Relaxed structures from a DFT study of Al at the (11-21)[1-100] symmetric tilt grain boundary in hcp Ru

They can include metastable forms and reference structures, such as a clean host or a free molecule. Learned potentials proposed many of the starting structures, and made any amorphous part.

A periodic cell (AlRu159), relaxed in r2SCAN with the first 28 atoms held:
160
Lattice="9.3673 0 0 -4.6836 8.9433 0 0 0 25.8807" pbc="T T T"
Ru 2.342 2.517 0
Ru 7.025 2.517 0
Ru 0 6.989 0
Ru 4.684 6.989 0
Ru 1.033 0.376 0.723
Ru 5.717 0.376 0.723
Ru -1.309 4.848 0.723
Ru 3.375 4.848 0.723
Ru 0.158 2.822 1.337
Ru 4.842 2.822 1.337
Ru -2.184 7.294 1.337
Ru 2.5 7.294 1.337
Ru 3.35 0.806 1.944
Ru 8.034 0.806 1.944
Ru 1.008 5.278 1.944
Ru 5.692 5.278 1.944
Ru 1.333 0.806 23.937
Ru 6.017 0.806 23.937
Ru -1.008 5.278 23.937
Ru 3.675 5.278 23.937
Ru -0.158 2.822 24.543
Ru 4.526 2.822 24.543
Ru -2.5 7.294 24.543
Ru 2.184 7.294 24.543
Ru 3.65 0.376 25.157
Ru 8.334 0.376 25.157
Ru 1.309 4.848 25.157
Ru 5.992 4.848 25.157
Ru 2.499 3.23 2.608
Ru 7.182 3.23 2.606
Ru 0.158 7.704 2.609
Ru 4.841 7.703 2.608
Ru 5.656 1.207 3.249
Ru -1.368 5.678 3.248
Ru 3.315 5.679 3.248
Ru 0.973 1.205 3.25
Ru 0.193 3.661 3.887
Ru 4.875 3.662 3.887
Ru -2.15 8.134 3.888
Ru 2.534 8.132 3.888
Ru 3.312 1.631 4.539
Ru 7.996 1.634 4.538
Ru 0.97 6.103 4.54
Ru 5.654 6.104 4.541
Ru 2.531 4.076 5.189
Ru 7.216 4.077 5.19
Ru 0.191 8.548 5.19
Ru 4.873 8.549 5.189
Ru 0.974 2.048 5.834
Ru 5.66 2.045 5.834
Ru -1.367 6.52 5.834
Ru 3.317 6.521 5.832
Ru 2.53 0.017 6.481
Ru 7.213 0.017 6.465
Ru 0.19 4.484 6.473
Ru 4.872 4.487 6.47
Ru 3.322 2.458 7.106
Ru 8.002 2.456 7.109
Ru 0.978 6.918 7.109
Ru 5.659 6.928 7.106
Ru 0.193 0.429 7.757
Ru 4.879 0.425 7.753
Ru -2.146 4.891 7.754
Ru 2.535 4.901 7.752
Ru 0.98 2.864 8.41
Ru 5.658 2.875 8.399
Ru -1.365 7.337 8.402
Ru 3.314 7.339 8.409
Ru 2.536 0.835 9.031
Ru 7.211 0.839 9.074
Ru 0.198 5.316 9.051
Ru 4.884 5.331 9.051
Ru -1.348 3.297 9.694
Ru 3.334 3.318 9.695
Ru -3.697 7.771 9.692
Ru 0.986 7.76 9.692
Ru 0.165 1.257 10.324
Ru 4.867 1.255 10.315
Ru -2.185 5.732 10.334
Ru 2.51 5.72 10.349
Ru 1 3.707 10.979
Ru 5.691 3.684 10.987
Ru -1.334 8.139 11.022
Ru 3.346 8.158 11.004
Al 2.465 1.695 11.608
Ru 7.187 1.683 11.59
Ru 0.165 6.151 11.596
Ru 4.86 6.178 11.592
Ru -1.282 4.124 12.241
Ru 3.448 4.169 12.246
Ru -3.604 8.607 12.244
Ru 1.047 8.586 12.223
Ru 4.638 1.946 12.928
Ru -0.111 1.956 13.009
Ru -2.362 6.418 12.957
Ru 2.289 6.437 12.975
Ru 1.303 4.056 13.625
Ru 5.977 4.071 13.647
Ru -1.051 8.537 13.659
Ru 3.644 8.535 13.668
Ru 2.166 1.596 14.251
Ru 6.86 1.615 14.251
Ru -0.152 6.088 14.27
Ru 4.512 6.077 14.267
Ru -1.012 3.64 14.902
Ru 3.663 3.624 14.885
Ru -3.367 8.108 14.886
Ru 1.327 8.115 14.897
Ru 4.5 1.213 15.543
Ru -2.518 5.686 15.548
Ru 2.169 5.682 15.539
Ru -0.183 1.213 15.554
Ru 1.356 3.244 16.177
Ru 6.042 3.239 16.176
Ru -0.981 7.711 16.187
Ru 3.699 7.708 16.187
Ru 2.142 0.794 16.816
Ru 6.823 0.797 16.831
Ru -0.197 5.263 16.83
Ru 4.485 5.261 16.823
Ru -0.978 2.825 17.483
Ru 3.706 2.825 17.477
Ru -3.32 7.297 17.482
Ru 1.365 7.297 17.477
Ru -0.197 0.384 18.132
Ru 4.489 0.385 18.127
Ru -2.537 4.857 18.127
Ru 2.148 4.855 18.127
Ru 1.364 2.418 18.769
Ru 6.046 2.421 18.772
Ru -0.979 6.891 18.77
Ru 3.705 6.888 18.773
Ru -0.19 4.454 19.41
Ru 4.493 4.452 19.408
Ru -2.532 8.927 19.407
Ru 2.152 8.925 19.408
Ru -0.977 2.02 20.048
Ru 3.706 2.019 20.045
Ru -3.319 6.49 20.045
Ru 1.364 6.491 20.047
Ru 2.151 4.051 20.69
Ru 6.835 4.052 20.691
Ru -0.192 8.523 20.69
Ru 4.492 8.523 20.69
Ru 1.369 1.612 21.34
Ru 6.054 1.611 21.341
Ru -0.971 6.084 21.342
Ru 3.712 6.083 21.341
Ru -0.192 3.645 21.994
Ru 4.492 3.644 21.993
Ru -2.534 8.116 21.993
Ru 2.15 8.116 21.994
Ru 3.708 1.194 22.632
Ru 8.392 1.194 22.632
Ru 1.367 5.665 22.632
Ru 6.05 5.666 22.632
Ru 2.183 3.222 23.272
Ru 6.868 3.223 23.273
Ru -0.158 7.694 23.273
Ru 4.525 7.693 23.273

A periodic cell (AlRu159), relaxed in r2SCAN with the first 28 atoms held:
160
Lattice="9.3673 0 0 -4.6836 8.9433 0 0 0 25.8807" pbc="T T T"
Ru 2.342 2.517 0
Ru 7.025 2.517 0
Ru 0 6.989 0
Ru 4.684 6.989 0
Ru 1.033 0.376 0.723
Ru 5.717 0.376 0.723
Ru -1.309 4.848 0.723
Ru 3.375 4.848 0.723
Ru 0.158 2.822 1.337
Ru 4.842 2.822 1.337
Ru -2.184 7.294 1.337
Ru 2.5 7.294 1.337
Ru 3.35 0.806 1.944
Ru 8.034 0.806 1.944
Ru 1.008 5.278 1.944
Ru 5.692 5.278 1.944
Ru 1.333 0.806 23.937
Ru 6.017 0.806 23.937
Ru -1.008 5.278 23.937
Ru 3.675 5.278 23.937
Ru -0.158 2.822 24.543
Ru 4.526 2.822 24.543
Ru -2.5 7.294 24.543
Ru 2.184 7.294 24.543
Ru 3.65 0.376 25.157
Ru 8.334 0.376 25.157
Ru 1.309 4.848 25.157
Ru 5.992 4.848 25.157
Ru 2.494 3.225 2.607
Ru 7.178 3.226 2.608
Ru 0.152 7.697 2.607
Ru 4.836 7.697 2.607
Ru 0.968 1.198 3.25
Ru -1.374 5.668 3.25
Ru 3.31 5.668 3.248
Ru 5.651 1.198 3.251
Ru 0.183 3.649 3.888
Ru 4.867 3.652 3.885
Ru -2.158 8.122 3.885
Ru 2.525 8.122 3.886
Ru 3.303 1.618 4.54
Ru 7.986 1.619 4.539
Ru 0.96 6.09 4.539
Ru 5.645 6.091 4.539
Ru 2.519 4.06 5.188
Ru 7.205 4.057 5.19
Ru 0.178 8.53 5.189
Ru 4.86 8.531 5.191
Ru 0.962 2.028 5.832
Ru 5.643 2.027 5.832
Ru -1.38 6.499 5.834
Ru 3.302 6.5 5.835
Ru 0.174 4.466 6.469
Ru 4.856 4.463 6.47
Ru -2.17 8.939 6.47
Ru 2.515 8.94 6.471
Ru 3.301 2.432 7.104
Ru 7.985 2.433 7.124
Ru 0.959 6.9 7.109
Ru 5.644 6.901 7.105
Ru 0.177 0.398 7.749
Ru 4.856 0.39 7.753
Ru -2.17 4.875 7.753
Ru 2.517 4.87 7.756
Ru 0.952 2.842 8.403
Ru 5.636 2.839 8.399
Ru -1.388 7.314 8.406
Ru 3.296 7.308 8.405
Ru 4.861 5.286 9.045
Ru 2.517 0.809 9.061
Ru 7.198 0.806 9.057
Ru 0.174 5.277 9.055
Ru -1.38 3.253 9.676
Ru 3.315 3.258 9.717
Ru -3.727 7.739 9.689
Ru 0.958 7.731 9.689
Ru 0.144 1.231 10.332
Ru 4.827 1.217 10.32
Ru -2.203 5.713 10.345
Ru 2.482 5.708 10.335
Ru 0.992 3.647 10.973
Ru 5.639 3.627 10.957
Ru -1.354 8.105 11.017
Ru 3.341 8.12 11.001
Ru 2.479 1.633 11.623
Ru 0.165 6.121 11.588
Ru 4.844 6.092 11.595
Ru 7.173 1.637 11.654
Ru 3.366 4.094 12.223
Ru -3.676 8.561 12.209
Ru 1.025 8.566 12.215
Al -1.232 4.103 12.267
Ru 0.02 1.948 12.917
Ru 4.679 1.943 12.924
Ru -2.359 6.455 12.946
Ru 2.328 6.432 12.96
Ru 5.989 4.086 13.593
Ru 1.342 4.099 13.683
Ru -1.015 8.573 13.674
Ru 3.65 8.565 13.665
Ru 2.198 1.656 14.293
Ru 6.885 1.671 14.283
Ru -0.14 6.125 14.263
Ru 4.55 6.131 14.267
Ru -0.99 3.675 14.899
Ru 3.693 3.678 14.877
Ru -3.341 8.141 14.887
Ru 1.34 8.15 14.889
Ru -0.147 1.248 15.543
Ru -2.493 5.715 15.534
Ru 4.538 1.252 15.551
Ru 2.19 5.726 15.555
Ru 1.382 3.276 16.188
Ru 6.066 3.277 16.177
Ru 3.724 7.748 16.188
Ru -0.963 7.75 16.186
Ru 2.162 0.824 16.83
Ru 6.846 0.826 16.828
Ru -0.177 5.304 16.829
Ru 4.507 5.293 16.82
Ru -0.956 2.86 17.469
Ru 3.729 2.857 17.482
Ru -3.3 7.322 17.473
Ru 1.383 7.326 17.48
Ru -0.176 0.411 18.129
Ru 4.506 0.412 18.13
Ru -2.52 4.883 18.125
Ru 2.166 4.883 18.132
Ru 1.381 2.443 18.775
Ru 6.063 2.445 18.768
Ru -0.963 6.915 18.774
Ru 3.722 6.915 18.774
Ru 2.166 0.001 19.41
Ru 6.85 0.004 19.41
Ru -0.176 4.473 19.41
Ru 4.509 4.475 19.41
Ru -0.964 2.038 20.046
Ru 3.719 2.038 20.046
Ru -3.306 6.509 20.045
Ru 1.377 6.511 20.047
Ru 2.162 4.069 20.692
Ru 6.846 4.068 20.689
Ru -0.18 8.54 20.692
Ru 4.504 8.539 20.69
Ru 1.379 1.626 21.339
Ru 6.063 1.626 21.34
Ru -0.963 6.097 21.341
Ru 3.721 6.097 21.341
Ru -0.186 3.655 21.994
Ru 4.498 3.654 21.994
Ru -2.528 8.126 21.994
Ru 2.156 8.127 21.994
Ru 3.714 1.202 22.632
Ru 8.398 1.202 22.631
Ru 1.373 5.674 22.633
Ru 6.056 5.673 22.631
Ru 2.187 3.227 23.273
Ru 6.87 3.227 23.273
Ru -0.156 7.699 23.273
Ru 4.528 7.698 23.273

A periodic cell (AlRu159), relaxed in r2SCAN with the first 28 atoms held:
160
Lattice="9.3673 0 0 -4.6836 8.9433 0 0 0 25.8807" pbc="T T T"
Ru 2.342 2.517 0
Ru 7.025 2.517 0
Ru 0 6.989 0
Ru 4.684 6.989 0
Ru 1.033 0.376 0.723
Ru 5.717 0.376 0.723
Ru -1.309 4.848 0.723
Ru 3.375 4.848 0.723
Ru 0.158 2.822 1.337
Ru 4.842 2.822 1.337
Ru -2.184 7.294 1.337
Ru 2.5 7.294 1.337
Ru 3.35 0.806 1.944
Ru 8.034 0.806 1.944
Ru 1.008 5.278 1.944
Ru 5.692 5.278 1.944
Ru 1.333 0.806 23.937
Ru 6.017 0.806 23.937
Ru -1.008 5.278 23.937
Ru 3.675 5.278 23.937
Ru -0.158 2.822 24.543
Ru 4.526 2.822 24.543
Ru -2.5 7.294 24.543
Ru 2.184 7.294 24.543
Ru 3.65 0.376 25.157
Ru 8.334 0.376 25.157
Ru 1.309 4.848 25.157
Ru 5.992 4.848 25.157
Ru 2.501 3.227 2.607
Ru 7.184 3.227 2.608
Ru 0.159 7.699 2.607
Ru 4.842 7.698 2.608
Ru 0.976 1.2 3.248
Ru 5.66 1.199 3.248
Ru -1.366 5.671 3.249
Ru 3.317 5.671 3.248
Ru 0.195 3.652 3.886
Ru 4.879 3.653 3.887
Ru -2.146 8.125 3.889
Ru 2.537 8.126 3.887
Ru 3.318 1.623 4.539
Ru 8.002 1.622 4.541
Ru 0.976 6.094 4.538
Ru 5.66 6.093 4.54
Ru 2.537 4.065 5.189
Ru 7.222 4.064 5.191
Ru 0.196 8.535 5.19
Ru 4.88 8.535 5.189
Ru 0.982 2.03 5.832
Ru 5.667 2.033 5.834
Ru -1.359 6.503 5.835
Ru 3.325 6.505 5.834
Ru 7.223 0.002 6.472
Ru 0.196 4.471 6.47
Ru 4.881 4.471 6.472
Ru -2.144 8.941 6.468
Ru 3.329 2.434 7.107
Ru 8.012 2.437 7.11
Ru 0.988 6.91 7.106
Ru 5.67 6.909 7.11
Ru 2.545 4.877 7.747
Ru 0.209 0.409 7.766
Ru 4.89 0.405 7.751
Ru -2.138 4.874 7.759
Ru 5.674 2.845 8.407
Ru 0.989 2.854 8.397
Ru -1.354 7.313 8.403
Ru 3.329 7.316 8.397
Ru 2.559 0.813 9.055
Ru 7.242 0.817 9.056
Ru 0.205 5.295 9.054
Ru 4.899 5.286 9.058
Ru -1.349 3.262 9.71
Ru 3.339 3.277 9.68
Ru -3.685 7.738 9.703
Ru 0.998 7.741 9.698
Ru 0.188 1.239 10.311
Ru -2.161 5.707 10.337
Ru 2.516 5.72 10.325
Ru 4.865 1.24 10.351
Ru 1.04 3.671 10.982
Ru 5.721 3.658 11.007
Ru -1.312 8.116 10.986
Ru 3.371 8.141 10.988
Ru 2.569 1.638 11.56
Ru 7.22 1.619 11.63
Ru 0.205 6.097 11.615
Ru 4.852 6.115 11.605
Ru -1.295 4.112 12.235
Ru 3.387 4.097 12.214
Ru -3.603 8.604 12.276
Ru 1.062 8.559 12.255
Al -0.002 1.982 12.941
Ru 4.683 1.965 12.94
Ru 2.385 6.436 12.92
Ru -2.383 6.436 12.955
Ru 1.29 4.115 13.644
Ru -1.067 8.561 13.625
Ru 3.598 8.604 13.603
Ru 5.976 4.1 13.665
Ru 2.144 1.621 14.249
Ru 6.795 1.64 14.32
Ru -0.21 6.1 14.268
Ru 4.511 6.118 14.278
Ru -1.043 3.673 14.898
Ru 3.643 3.66 14.873
Ru -3.373 8.144 14.893
Ru 1.311 8.118 14.895
Ru 4.5 1.241 15.529
Ru 2.159 5.708 15.543
Ru -0.19 1.241 15.57
Ru -2.517 5.72 15.555
Ru 1.346 3.265 16.17
Ru 6.026 3.28 16.2
Ru -1.001 7.744 16.184
Ru 3.682 7.74 16.179
Ru 2.122 0.818 16.823
Ru 6.806 0.814 16.825
Ru -0.208 5.296 16.827
Ru 4.465 5.286 16.822
Ru 3.691 2.845 17.474
Ru -0.992 2.854 17.482
Ru -3.331 7.318 17.482
Ru 1.352 7.315 17.477
Ru -0.21 0.409 18.114
Ru 4.476 0.406 18.131
Ru -2.546 4.878 18.134
Ru 2.137 4.875 18.12
Ru 1.354 2.439 18.77
Ru 6.037 2.436 18.774
Ru -0.989 6.912 18.774
Ru 3.695 6.911 18.771
Ru 2.143 0.001 19.407
Ru -0.198 4.471 19.411
Ru 4.485 4.47 19.408
Ru 2.142 8.941 19.411
Ru -0.985 2.032 20.048
Ru 3.698 2.035 20.047
Ru -3.328 6.507 20.046
Ru 1.357 6.504 20.045
Ru 2.143 4.065 20.689
Ru 6.828 4.066 20.692
Ru -0.198 8.536 20.69
Ru 4.485 8.536 20.692
Ru 1.364 1.623 21.339
Ru 6.048 1.624 21.342
Ru -0.977 6.095 21.342
Ru 3.706 6.093 21.34
Ru -0.197 3.652 21.993
Ru 4.487 3.652 21.993
Ru -2.539 8.126 21.992
Ru 2.145 8.124 21.991
Ru 3.706 1.2 22.632
Ru 8.389 1.201 22.632
Ru 1.364 5.672 22.632
Ru 6.048 5.673 22.633
Ru 2.181 3.227 23.273
Ru 6.864 3.227 23.273
Ru -0.161 7.698 23.273
Ru 4.522 7.698 23.272

A periodic cell (AlRu159), relaxed in r2SCAN with the first 28 atoms held:
160
Lattice="9.3673 0 0 -4.6836 8.9433 0 0 0 25.8807" pbc="T T T"
Ru 2.342 2.517 0
Ru 7.025 2.517 0
Ru 0 6.989 0
Ru 4.684 6.989 0
Ru 1.033 0.376 0.723
Ru 5.717 0.376 0.723
Ru -1.309 4.848 0.723
Ru 3.375 4.848 0.723
Ru 0.158 2.822 1.337
Ru 4.842 2.822 1.337
Ru -2.184 7.294 1.337
Ru 2.5 7.294 1.337
Ru 3.35 0.806 1.944
Ru 8.034 0.806 1.944
Ru 1.008 5.278 1.944
Ru 5.692 5.278 1.944
Ru 1.333 0.806 23.937
Ru 6.017 0.806 23.937
Ru -1.008 5.278 23.937
Ru 3.675 5.278 23.937
Ru -0.158 2.822 24.543
Ru 4.526 2.822 24.543
Ru -2.5 7.294 24.543
Ru 2.184 7.294 24.543
Ru 3.65 0.376 25.157
Ru 8.334 0.376 25.157
Ru 1.309 4.848 25.157
Ru 5.992 4.848 25.157
Ru 2.498 3.234 2.607
Ru 7.182 3.235 2.606
Ru 0.156 7.708 2.606
Ru 4.84 7.707 2.607
Ru 0.969 1.212 3.25
Ru 5.653 1.21 3.249
Ru -1.371 5.684 3.249
Ru 3.311 5.682 3.249
Ru 0.189 3.666 3.884
Ru 4.872 3.669 3.885
Ru -2.154 8.14 3.888
Ru 2.531 8.14 3.888
Ru 3.309 1.643 4.539
Ru 7.991 1.641 4.539
Ru 0.966 6.112 4.536
Ru 5.649 6.113 4.538
Ru 2.529 4.088 5.191
Ru 7.21 4.085 5.191
Ru 0.184 8.561 5.187
Ru 4.868 8.559 5.187
Ru 0.969 2.059 5.841
Ru 5.655 2.059 5.829
Ru -1.373 6.532 5.834
Ru 3.31 6.527 5.839
Ru 2.524 0.032 6.47
Ru 7.207 0.022 6.471
Ru 0.178 4.503 6.464
Ru 4.865 4.5 6.468
Ru 3.312 2.475 7.113
Ru 7.993 2.471 7.109
Ru 0.971 6.945 7.099
Ru 5.65 6.935 7.104
Ru 0.184 0.44 7.749
Ru -2.158 4.918 7.747
Ru 4.871 0.439 7.756
Ru 2.526 4.909 7.761
Ru 0.973 2.881 8.382
Ru 5.656 2.882 8.419
Ru -1.381 7.374 8.402
Ru 3.307 7.358 8.407
Ru 0.187 5.36 9.036
Ru 2.532 0.864 9.062
Ru 7.21 0.854 9.058
Ru 4.871 5.333 9.053
Ru -1.377 3.315 9.673
Ru 3.323 3.315 9.691
Ru -3.7 7.79 9.677
Ru 0.971 7.772 9.697
Ru 0.151 1.261 10.346
Ru 4.839 1.282 10.34
Ru -2.187 5.762 10.337
Ru 2.499 5.768 10.341
Al 1.009 3.711 10.969
Ru 5.703 3.711 10.988
Ru -1.345 8.201 11.003
Ru 3.342 8.178 11.003
Ru 2.482 1.719 11.613
Ru 7.208 1.694 11.579
Ru 0.13 6.203 11.582
Ru 4.859 6.197 11.572
Ru -1.238 4.123 12.243
Ru -3.632 8.613 12.232
Ru 1.062 8.621 12.235
Ru 3.542 4.175 12.321
Ru -0.044 1.917 12.981
Ru 4.634 1.934 12.983
Ru -2.382 6.428 12.963
Ru 2.287 6.426 12.955
Ru 1.338 4.011 13.615
Ru 5.98 4.043 13.623
Ru -1.012 8.51 13.68
Ru 3.649 8.511 13.671
Ru -0.148 6.036 14.249
Ru 2.193 1.576 14.267
Ru 6.863 1.592 14.261
Ru 4.517 6.051 14.261
Ru -0.987 3.61 14.89
Ru 3.684 3.611 14.902
Ru -3.353 8.083 14.894
Ru 1.329 8.082 14.89
Ru -2.508 5.66 15.531
Ru 2.175 5.664 15.535
Ru -0.167 1.187 15.556
Ru 4.523 1.19 15.559
Ru 1.367 3.218 16.172
Ru 6.06 3.221 16.185
Ru -0.972 7.684 16.182
Ru 3.71 7.681 16.188
Ru 2.153 0.775 16.832
Ru 6.838 0.774 16.827
Ru -0.19 5.242 16.825
Ru 4.496 5.239 16.828
Ru -0.969 2.807 17.48
Ru 3.718 2.805 17.488
Ru -3.309 7.277 17.477
Ru 1.373 7.276 17.477
Ru -0.185 0.365 18.127
Ru 4.498 0.363 18.131
Ru -2.527 4.841 18.128
Ru 2.156 4.838 18.125
Ru 1.371 2.405 18.769
Ru 6.056 2.404 18.77
Ru -0.971 6.873 18.773
Ru 3.713 6.874 18.773
Ru -0.182 4.439 19.407
Ru 4.501 4.44 19.409
Ru -2.525 8.911 19.408
Ru 2.159 8.911 19.408
Ru -0.971 2.006 20.046
Ru 3.713 2.006 20.046
Ru -3.313 6.479 20.046
Ru 1.371 6.478 20.046
Ru 2.156 4.041 20.69
Ru 6.84 4.04 20.691
Ru -0.186 8.511 20.692
Ru 4.498 8.512 20.693
Ru 1.375 1.602 21.342
Ru 6.058 1.603 21.342
Ru -0.968 6.074 21.341
Ru 3.716 6.075 21.341
Ru -0.188 3.637 21.994
Ru 4.496 3.637 21.994
Ru -2.529 8.108 21.994
Ru 2.153 8.108 21.994
Ru 3.711 1.188 22.632
Ru 8.394 1.188 22.631
Ru 1.369 5.66 22.631
Ru 6.053 5.66 22.631
Ru 2.186 3.219 23.272
Ru 6.87 3.219 23.272
Ru -0.155 7.69 23.272
Ru 4.528 7.69 23.272

A periodic cell (AlRu159), relaxed in r2SCAN with the first 28 atoms held:
160
Lattice="9.3673 0 0 -4.6836 8.9433 0 0 0 25.8807" pbc="T T T"
Ru 2.342 2.517 0
Ru 7.025 2.517 0
Ru 0 6.989 0
Ru 4.684 6.989 0
Ru 1.033 0.376 0.723
Ru 5.717 0.376 0.723
Ru -1.309 4.848 0.723
Ru 3.375 4.848 0.723
Ru 0.158 2.822 1.337
Ru 4.842 2.822 1.337
Ru -2.184 7.294 1.337
Ru 2.5 7.294 1.337
Ru 3.35 0.806 1.944
Ru 8.034 0.806 1.944
Ru 1.008 5.278 1.944
Ru 5.692 5.278 1.944
Ru 1.333 0.806 23.937
Ru 6.017 0.806 23.937
Ru -1.008 5.278 23.937
Ru 3.675 5.278 23.937
Ru -0.158 2.822 24.543
Ru 4.526 2.822 24.543
Ru -2.5 7.294 24.543
Ru 2.184 7.294 24.543
Ru 3.65 0.376 25.157
Ru 8.334 0.376 25.157
Ru 1.309 4.848 25.157
Ru 5.992 4.848 25.157
Ru 2.497 3.229 2.607
Ru 7.182 3.229 2.606
Ru 0.156 7.699 2.607
Ru 4.84 7.701 2.608
Ru 0.972 1.201 3.246
Ru 5.656 1.203 3.246
Ru -1.37 5.674 3.249
Ru 3.314 5.673 3.249
Ru 0.189 3.655 3.884
Ru 4.873 3.658 3.885
Ru -2.151 8.129 3.887
Ru 2.531 8.13 3.884
Ru 3.31 1.625 4.539
Ru 7.992 1.629 4.539
Ru 0.968 6.1 4.535
Ru 5.652 6.099 4.537
Ru 2.529 4.069 5.188
Ru 7.214 4.068 5.191
Ru 0.185 8.543 5.186
Ru 4.871 8.542 5.199
Ru 0.974 2.04 5.833
Ru 5.657 2.042 5.831
Ru -1.37 6.503 5.837
Ru 3.313 6.514 5.832
Ru 2.529 0.009 6.47
Ru 7.209 0.012 6.469
Ru 0.182 4.482 6.464
Ru 4.869 4.472 6.468
Ru 3.315 2.447 7.103
Ru 7.998 2.44 7.111
Ru 0.973 6.916 7.107
Ru 5.658 6.915 7.105
Ru 0.18 0.409 7.743
Ru -2.154 4.888 7.749
Ru 2.537 4.896 7.748
Ru 4.875 0.407 7.762
Ru 0.973 2.884 8.389
Ru 5.652 2.857 8.4
Ru -1.367 7.322 8.399
Ru 3.312 7.322 8.405
Ru 2.548 0.822 9.043
Ru 7.219 0.826 9.045
Ru 4.869 5.294 9.049
Ru 0.198 5.281 9.063
Ru -1.361 3.302 9.692
Ru 3.309 3.28 9.693
Ru -3.702 7.723 9.701
Ru 0.98 7.75 9.692
Al 0.175 1.258 10.333
Ru 4.829 1.253 10.332
Ru -2.183 5.724 10.334
Ru 2.506 5.725 10.334
Ru 1.014 3.697 10.993
Ru 5.684 3.682 10.984
Ru -1.338 8.137 10.991
Ru 3.348 8.126 11.005
Ru 2.516 1.637 11.601
Ru 7.126 1.687 11.627
Ru 0.158 6.145 11.603
Ru 4.849 6.147 11.602
Ru -1.3 4.125 12.221
Ru 3.387 4.103 12.225
Ru -3.632 8.578 12.239
Ru 1.053 8.57 12.229
Ru 4.73 1.956 12.894
Ru -2.348 6.426 12.95
Ru 2.336 6.423 12.945
Ru -0.085 1.946 12.972
Ru 1.293 4.071 13.642
Ru 5.989 4.091 13.662
Ru 3.635 8.542 13.67
Ru -1.033 8.571 13.654
Ru 2.138 1.621 14.267
Ru 6.868 1.637 14.287
Ru -0.165 6.104 14.276
Ru 4.521 6.103 14.283
Ru 3.666 3.64 14.873
Ru -1.013 3.658 14.899
Ru -3.351 8.117 14.89
Ru 1.323 8.124 14.888
Ru -0.155 1.233 15.546
Ru 2.179 5.697 15.537
Ru 4.509 1.231 15.554
Ru -2.5 5.702 15.554
Ru 1.364 3.259 16.186
Ru 6.042 3.257 16.185
Ru -0.978 7.731 16.187
Ru 3.705 7.73 16.19
Ru 2.148 0.805 16.821
Ru 6.822 0.806 16.831
Ru -0.192 5.281 16.831
Ru 4.486 5.276 16.826
Ru -0.973 2.836 17.479
Ru 3.709 2.841 17.482
Ru -3.316 7.309 17.48
Ru 1.372 7.307 17.478
Ru -0.192 0.396 18.132
Ru 4.493 0.397 18.125
Ru -2.532 4.868 18.131
Ru 2.153 4.867 18.129
Ru 1.366 2.429 18.772
Ru 6.051 2.43 18.775
Ru -0.975 6.902 18.775
Ru 3.709 6.9 18.774
Ru -0.186 4.463 19.411
Ru 4.498 4.463 19.411
Ru -2.53 8.935 19.41
Ru 2.156 8.934 19.409
Ru -0.975 2.028 20.048
Ru 3.709 2.026 20.046
Ru -3.316 6.499 20.049
Ru 1.367 6.499 20.047
Ru 2.153 4.059 20.692
Ru 6.837 4.059 20.692
Ru -0.189 8.531 20.692
Ru 4.494 8.53 20.692
Ru 1.372 1.619 21.341
Ru 6.056 1.617 21.341
Ru -0.969 6.09 21.342
Ru 3.714 6.089 21.343
Ru -0.191 3.649 21.994
Ru 4.493 3.648 21.994
Ru -2.532 8.121 21.993
Ru 2.151 8.12 21.995
Ru 3.71 1.198 22.633
Ru 8.394 1.197 22.633
Ru 1.368 5.669 22.633
Ru 6.052 5.67 22.633
Ru 2.184 3.224 23.273
Ru 6.868 3.225 23.273
Ru -0.158 7.696 23.273
Ru 4.526 7.696 23.273
